Relaxed point defects in MgGeAs2 (I-42d)

Each is one defect in a periodic cell, named by the atoms that it adds and removes. Nearby atoms may have rearranged, and its site needn't be the most stable one. Unless it was free, the lattice is the bulk crystal's, which may come from another functional.

One interstitial Ga atom (As24GaGe12Mg12, charge +3), relaxed in r2SCAN:
49
Lattice="-8.9444 2.9815 -5.5499 -2.9815 8.9444 5.5499 2.9815 8.9444 -5.5499" pbc="T T T"
Mg -5.962 8.924 -8.376
Mg -5.986 14.926 -8.305
As -7.531 7.385 -6.965
As -4.502 10.601 -7.03
As -7.459 13.247 -6.937
Ge -6.14 6.011 -5.565
Mg -2.981 9.09 -5.632
Ge -5.953 11.907 -5.601
Mg -8.963 8.963 -5.473
Ge -0.02 11.932 -5.493
Mg -8.92 20.845 -5.532
Ga -2.977 5.955 -5.383
As -4.633 7.473 -4.266
As -7.225 10.401 -4.16
As -4.581 13.372 -4.237
As -7.316 16.421 -4.248
As -7.342 4.481 -4.144
As 1.348 7.469 -4.142
As -1.354 10.418 -4.145
Ge -5.959 14.892 -3.002
Ge -5.966 3.001 -2.808
Ge -0.015 8.938 -2.765
Mg -8.938 11.839 -2.815
Mg -2.961 11.94 -2.797
Ge -5.932 9.004 -2.675
Mg -2.955 5.953 -2.56
As -4.486 4.282 -1.362
As -7.417 7.593 -1.39
As -10.421 10.291 -1.384
As -4.38 10.285 -1.367
As -1.424 13.531 -1.43
As -7.456 13.674 -1.396
As -4.481 16.133 -1.389
As -1.527 1.618 -1.291
As -1.472 7.634 -1.312
Mg -5.99 11.789 -0.05
Mg -5.926 5.976 -0.003
Ge -8.915 8.956 -0.044
Mg -0.002 11.889 -0.02
Ge -2.816 14.863 -0.014
Ge -2.977 8.943 0.091
As -4.294 13.376 1.291
As -1.645 4.479 1.409
As -4.353 7.457 1.444
As -7.615 10.428 1.398
As -1.639 10.478 1.446
Ge -2.958 5.979 2.77
Mg -5.953 9.023 2.781
Ge -3.008 11.842 2.897
